Relaxed structures: P4/nmm Bi2OS2(001) on P63/mmc MoS2(0001)

5 cells of Bi2OS2(001) on 9 of MoS2(0001), with [110] along [1-100]; the film is strained by +2.3% and −1.6% in the plane and +0.0% along its normal. The learned potential PET-MAD placed the film on the substrate, for up to three pairs of terminations. DFT then relaxed up to 6 Å on each side of the interface, with the rest of the substrate held and the rest of the film rigid, and the same atoms of each slab alone.

The interface (40 Bi, 36 Mo, 20 O and 112 S atoms), relaxed in r2SCAN+rVV10:
208
Lattice="0 5.4989 0 -14.2865 -2.7494 0 0 0 64" pbc="T T F"
S -12.7 -1.832 7.208
S -9.526 -1.832 7.208
S -11.113 0.918 7.208
S -7.938 0.918 7.208
S -4.763 0.918 7.208
S -1.589 0.918 7.208
S -6.351 3.667 7.208
S -3.176 3.667 7.208
S -0.001 3.667 7.208
Mo -11.114 -0.916 8.763
Mo -7.939 -0.916 8.763
Mo -4.764 -0.916 8.763
Mo -12.701 1.833 8.763
Mo -9.527 1.833 8.763
Mo -6.352 1.833 8.763
Mo -3.177 1.833 8.763
Mo -0.002 1.833 8.763
Mo -1.59 4.583 8.763
S -12.701 -1.831 10.319
S -9.526 -1.831 10.319
S -11.114 0.918 10.319
S -7.939 0.918 10.319
S -4.764 0.918 10.319
S -1.589 0.918 10.319
S -6.352 3.668 10.319
S -3.177 3.668 10.319
S -0.002 3.668 10.319
S -11.112 -0.916 13.369
S -7.937 -0.916 13.369
S -4.762 -0.916 13.369
S -12.699 1.833 13.369
S -9.524 1.833 13.369
S -6.349 1.833 13.369
S -3.175 1.833 13.369
S 0 1.833 13.369
S -1.587 4.582 13.369
Mo -12.699 -1.833 14.924
Mo -9.524 -1.833 14.924
Mo -11.112 0.916 14.924
Mo -7.937 0.916 14.924
Mo -4.762 0.916 14.924
Mo -1.587 0.916 14.924
Mo -6.349 3.666 14.924
Mo -3.175 3.666 14.924
Mo 0 3.666 14.924
S -11.112 -0.916 16.48
S -7.937 -0.916 16.48
S -4.762 -0.916 16.48
S -12.699 1.833 16.48
S -9.524 1.833 16.48
S -6.349 1.833 16.48
S -3.175 1.833 16.48
S 0 1.833 16.48
S -1.587 4.582 16.48
S -12.699 -1.833 19.57
S -9.524 -1.833 19.57
S -11.112 0.916 19.57
S -7.937 0.916 19.57
S -4.762 0.916 19.57
S -1.587 0.916 19.57
S -6.349 3.666 19.57
S -3.175 3.666 19.57
S 0 3.666 19.57
Mo -11.112 -0.916 21.125
Mo -7.937 -0.916 21.125
Mo -4.762 -0.916 21.125
Mo -12.699 1.833 21.125
Mo -9.524 1.833 21.125
Mo -6.349 1.833 21.125
Mo -3.175 1.833 21.125
Mo 0 1.833 21.125
Mo -1.587 4.582 21.125
S -12.699 -1.833 22.681
S -9.524 -1.833 22.681
S -11.112 0.916 22.681
S -7.937 0.916 22.681
S -4.762 0.916 22.681
S -1.587 0.916 22.681
S -6.349 3.666 22.681
S -3.175 3.666 22.681
S 0 3.666 22.681
S -11.11 -0.91 25.743
S -7.937 -0.914 25.746
S -4.761 -0.91 25.743
S -12.698 1.84 25.743
S -9.52 1.837 25.745
S -6.35 1.839 25.744
S -3.171 1.84 25.744
S -0.002 1.837 25.745
S -1.584 4.585 25.746
Mo -12.699 -1.825 27.297
Mo -9.525 -1.83 27.302
Mo -14.283 0.919 27.302
Mo -11.109 0.925 27.297
Mo -7.934 0.919 27.302
Mo -4.761 0.926 27.296
Mo -1.587 0.918 27.302
Mo -6.349 3.671 27.299
Mo -3.173 3.672 27.3
S -4.761 -0.901 28.85
S -11.114 -0.904 28.852
S -7.938 -0.92 28.856
S -12.694 1.845 28.853
S -9.519 1.832 28.858
S -6.347 1.839 28.857
S -3.174 1.839 28.857
S -0.002 1.832 28.858
S -1.583 4.579 28.857
S -13.353 0.462 32.105
S -7.637 0.481 32.108
S -1.92 0.483 32.109
S -10.49 3.215 32.101
S -4.779 3.199 32.106
Bi -13.519 -2.279 32.395
Bi -10.661 0.467 32.395
Bi -4.947 0.469 32.396
Bi -7.803 3.217 32.394
Bi -2.089 3.214 32.398
S -13.453 -2.283 34.877
S -10.597 0.466 34.876
S -4.881 0.464 34.877
S -7.739 3.218 34.876
S -2.023 3.218 34.88
Bi -13.448 0.466 36.213
Bi -7.734 0.466 36.213
Bi -2.019 0.466 36.213
Bi -10.591 3.216 36.213
Bi -4.877 3.216 36.213
O -12.021 -0.911 37.462
O -9.163 -0.907 37.462
O -6.307 -0.911 37.462
O -12.02 1.842 37.462
O -9.164 1.839 37.462
O -6.306 1.842 37.462
O -3.45 1.839 37.462
O -0.591 1.842 37.462
O -3.449 4.591 37.462
O -0.592 4.588 37.462
Bi -13.446 -2.283 38.713
Bi -10.589 0.467 38.713
Bi -4.874 0.467 38.713
Bi -7.731 3.216 38.713
Bi -2.017 3.216 38.713
S -13.447 0.466 40.068
S -7.732 0.466 40.068
S -2.017 0.466 40.068
S -10.589 3.215 40.068
S -4.875 3.215 40.068
Bi -13.449 0.465 42.571
Bi -7.734 0.465 42.571
Bi -2.02 0.465 42.571
Bi -10.591 3.215 42.571
Bi -4.877 3.215 42.571
S -13.452 -2.284 42.932
S -10.595 0.465 42.932
S -4.88 0.465 42.932
S -7.737 3.215 42.932
S -2.023 3.215 42.932
S -13.447 0.468 45.909
S -7.732 0.468 45.909
S -2.017 0.468 45.909
S -10.589 3.217 45.909
S -4.875 3.217 45.909
Bi -13.446 -2.284 46.272
Bi -10.589 0.466 46.272
Bi -4.874 0.466 46.272
Bi -7.731 3.215 46.272
Bi -2.017 3.215 46.272
S -13.448 -2.282 48.776
S -10.591 0.467 48.776
S -4.876 0.467 48.776
S -7.733 3.217 48.776
S -2.019 3.217 48.776
Bi -13.448 0.466 50.13
Bi -7.734 0.466 50.13
Bi -2.019 0.466 50.13
Bi -10.591 3.216 50.13
Bi -4.877 3.216 50.13
O -12.021 -0.911 51.38
O -9.163 -0.907 51.38
O -6.307 -0.911 51.38
O -12.02 1.842 51.38
O -9.164 1.839 51.38
O -6.306 1.842 51.38
O -3.45 1.839 51.38
O -0.591 1.842 51.38
O -3.449 4.591 51.38
O -0.592 4.588 51.38
Bi -13.446 -2.283 52.63
Bi -10.589 0.467 52.63
Bi -4.874 0.467 52.63
Bi -7.731 3.216 52.63
Bi -2.017 3.216 52.63
S -13.449 0.467 53.965
S -7.734 0.467 53.965
S -2.019 0.467 53.965
S -10.591 3.216 53.965
S -4.877 3.216 53.965
Bi -13.497 0.469 56.452
Bi -7.782 0.469 56.452
Bi -2.068 0.469 56.452
Bi -10.639 3.218 56.452
Bi -4.925 3.218 56.452
S -13.316 -2.284 56.807
S -10.458 0.465 56.807
S -4.744 0.465 56.807
S -7.601 3.214 56.807
S -1.887 3.214 56.807

The strained slab of P4/nmm Bi2OS2(001) alone (40 Bi, 20 O and 40 S atoms), relaxed in r2SCAN+rVV10:
100
Lattice="0 5.4989 0 -14.2865 -2.7494 0 0 0 38.4" pbc="T T F"
S -13.305 0.466 6.813
S -7.589 0.468 6.814
S -1.873 0.469 6.815
S -10.447 3.213 6.817
S -4.732 3.214 6.814
Bi -13.486 -2.279 7.169
Bi -10.631 0.469 7.172
Bi -4.915 0.468 7.168
Bi -7.773 3.218 7.171
Bi -2.059 3.215 7.168
S -13.443 -2.283 9.658
S -10.584 0.466 9.66
S -4.87 0.466 9.656
S -7.729 3.215 9.66
S -2.014 3.215 9.656
Bi -13.443 0.465 10.993
Bi -7.729 0.465 10.993
Bi -2.014 0.465 10.993
Bi -10.586 3.215 10.993
Bi -4.871 3.215 10.993
O -12.016 -0.912 12.242
O -9.158 -0.909 12.242
O -6.302 -0.912 12.242
O -12.015 1.841 12.242
O -9.159 1.837 12.242
O -6.301 1.841 12.242
O -3.444 1.837 12.242
O -0.586 1.841 12.242
O -3.443 4.59 12.242
O -0.587 4.587 12.242
Bi -13.441 -2.284 13.493
Bi -10.584 0.466 13.493
Bi -4.869 0.466 13.493
Bi -7.726 3.215 13.493
Bi -2.012 3.215 13.493
S -13.441 0.465 14.847
S -7.727 0.465 14.847
S -2.012 0.465 14.847
S -10.584 3.214 14.847
S -4.87 3.214 14.847
Bi -13.444 0.464 17.351
Bi -7.729 0.464 17.351
Bi -2.014 0.464 17.351
Bi -10.586 3.213 17.351
Bi -4.872 3.213 17.351
S -13.447 -2.285 17.712
S -10.589 0.464 17.712
S -4.875 0.464 17.712
S -7.732 3.214 17.712
S -2.017 3.214 17.712
S -13.441 0.467 20.688
S -7.727 0.467 20.688
S -2.012 0.467 20.688
S -10.584 3.216 20.688
S -4.87 3.216 20.688
Bi -13.441 -2.285 21.051
Bi -10.583 0.465 21.051
Bi -4.869 0.465 21.051
Bi -7.726 3.214 21.051
Bi -2.011 3.214 21.051
S -13.443 -2.283 23.555
S -10.585 0.466 23.555
S -4.871 0.466 23.555
S -7.728 3.216 23.555
S -2.014 3.216 23.555
Bi -13.443 0.465 24.91
Bi -7.729 0.465 24.91
Bi -2.014 0.465 24.91
Bi -10.586 3.215 24.91
Bi -4.871 3.215 24.91
O -12.016 -0.912 26.16
O -9.158 -0.909 26.16
O -6.302 -0.912 26.16
O -12.015 1.841 26.16
O -9.159 1.837 26.16
O -6.301 1.841 26.16
O -3.444 1.837 26.16
O -0.586 1.841 26.16
O -3.443 4.59 26.16
O -0.587 4.587 26.16
Bi -13.441 -2.284 27.41
Bi -10.584 0.466 27.41
Bi -4.869 0.466 27.41
Bi -7.726 3.215 27.41
Bi -2.012 3.215 27.41
S -13.444 0.466 28.744
S -7.729 0.466 28.744
S -2.014 0.466 28.744
S -10.586 3.215 28.744
S -4.872 3.215 28.744
Bi -13.492 0.467 31.232
Bi -7.777 0.467 31.232
Bi -2.062 0.467 31.232
Bi -10.634 3.217 31.232
Bi -4.92 3.217 31.232
S -13.31 -2.286 31.587
S -10.453 0.464 31.587
S -4.739 0.464 31.587
S -7.596 3.213 31.587
S -1.881 3.213 31.587
